Relaxed structures from a DFT study of Al on Si's site next to interstitial H in Si2N2O (Cmc21)

They can include metastable forms, forms that only their symmetry keeps from distorting, and reference structures, such as a clean host or a free molecule. Many lattices were held, and may come from another functional. Learned potentials proposed many of the starting structures, and made any amorphous part.

A supercell with the defect (1 Al, 1 H, 64 N, 32 O and 63 Si atoms), relaxed in r2SCAN:
161
Lattice="4.4423 8.2515 -9.7118 -4.4423 -8.2515 -9.7118 -13.327 -2.7505 0" pbc="T T T"
N -1.939 -0.684 -18.672
Si -11.754 -3.574 -17.001
Si -10.453 -0.823 -16.993
Si -7.315 -0.85 -16.995
Si -1.569 -0.83 -16.998
O -13.325 -3.906 -16.754
O -8.883 -1.164 -16.736
N -11.395 -2.055 -16.255
N -6.375 -2.076 -16.246
N -2.499 -2.068 -16.244
N -6.948 0.67 -16.24
N -1.937 0.68 -16.244
Si -10.463 -4.674 -14.577
Si -7.322 -4.672 -14.564
Si -11.765 -1.918 -14.578
Si -6.01 -1.931 -14.568
Si -2.864 -1.922 -14.57
Si -10.457 0.823 -14.561
Si -7.318 0.817 -14.557
Si -1.576 0.832 -14.57
O -8.892 -4.331 -14.327
O -4.439 -1.604 -14.324
O -8.884 1.146 -14.309
O -0.008 1.175 -14.327
N -10.799 -6.212 -13.857
N -11.41 -3.432 -13.847
N -6.38 -3.439 -13.814
N -2.483 -3.426 -13.811
N -10.83 -0.687 -13.814
N -6.936 -0.69 -13.814
N -1.949 -0.675 -13.818
N -6.391 2.07 -13.822
N -2.514 2.069 -13.822
Si -10.46 -6.316 -12.173
Si -11.758 -3.585 -12.165
Si -7.316 -6.325 -12.128
Si -5.996 -3.584 -12.142
Si -2.849 -3.573 -12.137
Si -10.458 -0.841 -12.136
Si -7.307 -0.839 -12.137
Si -1.577 -0.819 -12.145
Si -6.027 1.924 -12.144
Si -2.884 1.921 -12.148
Si -1.569 4.658 -12.149
Si 1.577 4.666 -12.14
O -8.889 -6.663 -11.863
O -13.337 -3.878 -11.906
O -4.42 -3.907 -11.9
O -8.88 -1.166 -11.9
O -4.456 1.603 -11.902
O 0.003 4.336 -11.901
N -10.834 -4.824 -11.486
N -15.235 -7.556 -11.376
N -11.372 -7.588 -11.401
N -6.911 -4.824 -11.38
N -11.386 -2.077 -11.381
N -6.361 -2.07 -11.389
N -2.484 -2.067 -11.381
N -10.821 0.678 -11.387
N -6.948 0.679 -11.392
N -1.973 0.679 -11.386
N -6.393 3.434 -11.389
N -2.504 3.427 -11.39
N 1.939 6.18 -11.386
Al -10.405 -4.544 -9.753
Si -16.181 -10.166 -9.711
Si -11.779 -7.495 -9.748
Si -14.882 -7.403 -9.701
Si -5.998 -7.428 -9.714
Si -7.253 -4.652 -9.698
Si -11.801 -1.908 -9.707
Si -5.971 -1.917 -9.717
Si -2.843 -1.904 -9.708
Si -10.459 0.822 -9.711
Si -7.312 0.819 -9.716
Si -1.585 0.845 -9.718
Si -6.017 3.579 -9.716
Si -2.879 3.57 -9.716
Si -1.569 6.297 -9.722
Si 1.573 6.328 -9.712
O -4.428 -7.091 -9.466
O -4.408 -1.54 -9.474
O -8.884 1.143 -9.461
O -0.035 1.263 -9.515
O -4.446 3.919 -9.476
O -0.005 6.668 -9.465
O -13.295 -7.042 -9.428
O -8.769 -4.284 -9.384
H -9.736 -6.722 -9.284
N -11.415 -8.981 -8.971
N -15.241 -8.923 -8.962
N -10.649 -6.335 -8.986
N -6.926 -6.192 -8.959
N -6.264 -3.441 -8.968
N -10.842 -0.678 -8.954
N -6.932 -0.695 -8.97
N -1.9 -0.675 -8.951
N -6.384 2.066 -8.967
N -2.538 2.06 -8.957
N -6.937 4.825 -8.961
N -1.929 4.795 -8.961
N 1.941 4.819 -8.959
N -11.512 -3.391 -8.923
N -2.489 -3.42 -8.949
Si -7.285 -6.321 -7.286
Si -5.977 -3.577 -7.285
Si -2.855 -3.57 -7.273
Si -11.791 -3.547 -7.273
Si -10.458 -0.832 -7.285
Si -7.312 -0.841 -7.3
Si -1.573 -0.814 -7.266
Si -6.024 1.921 -7.29
Si -2.888 1.924 -7.28
Si -1.566 4.659 -7.283
Si 1.579 4.669 -7.283
Si -10.44 -6.339 -7.215
O -8.884 -1.167 -7.05
O -8.865 -6.652 -7.019
O -4.416 -3.916 -6.992
O -4.456 1.594 -7.025
O 0.006 4.338 -7.032
O -13.346 -3.893 -6.938
N -6.955 0.674 -6.551
N -15.246 -7.561 -6.53
N -10.856 -4.822 -6.543
N -6.922 -4.814 -6.537
N -11.383 -2.056 -6.502
N -6.372 -2.071 -6.54
N -2.509 -2.057 -6.527
N -10.816 0.684 -6.528
N -1.954 0.694 -6.521
N -6.386 3.435 -6.542
N -2.507 3.433 -6.527
Si -10.473 -4.666 -4.861
Si -7.316 -4.672 -4.869
Si -6.012 -1.932 -4.865
Si -2.87 -1.922 -4.852
Si -10.448 0.83 -4.855
Si -7.307 0.815 -4.877
Si -11.762 -1.909 -4.84
Si -1.581 0.835 -4.848
O -8.894 -4.346 -4.645
O -4.444 -1.605 -4.599
O -8.875 1.147 -4.606
O -0.009 1.165 -4.592
N -11.39 -3.427 -4.097
N -6.389 -3.439 -4.108
N -2.494 -3.433 -4.101
N -10.828 -0.672 -4.088
N -6.945 -0.696 -4.118
N -1.947 -0.679 -4.098
N -2.518 2.069 -4.094
Si -11.758 -3.572 -2.424
Si -10.446 -0.822 -2.421
Si -7.302 -0.847 -2.448
Si -1.576 -0.828 -2.427
O -13.33 -3.897 -2.174
O -8.874 -1.16 -2.178
N -11.377 -2.061 -1.673
N -6.378 -2.083 -1.683
N -1.942 0.68 -1.671

The perfect crystal (Si2N2O), relaxed in r2SCAN with the lattice held:
{"group": "Cmc2_1", "cell": {"a": 8.885, "b": 5.501, "c": 4.856}, "sites": [["N", "8b", 0.2182, 0.3758, 0.345], ["O", "4a", 0, 0.289, 0.9486], ["Si", "8b", 0.1769, 0.3493, 0.0001]]}
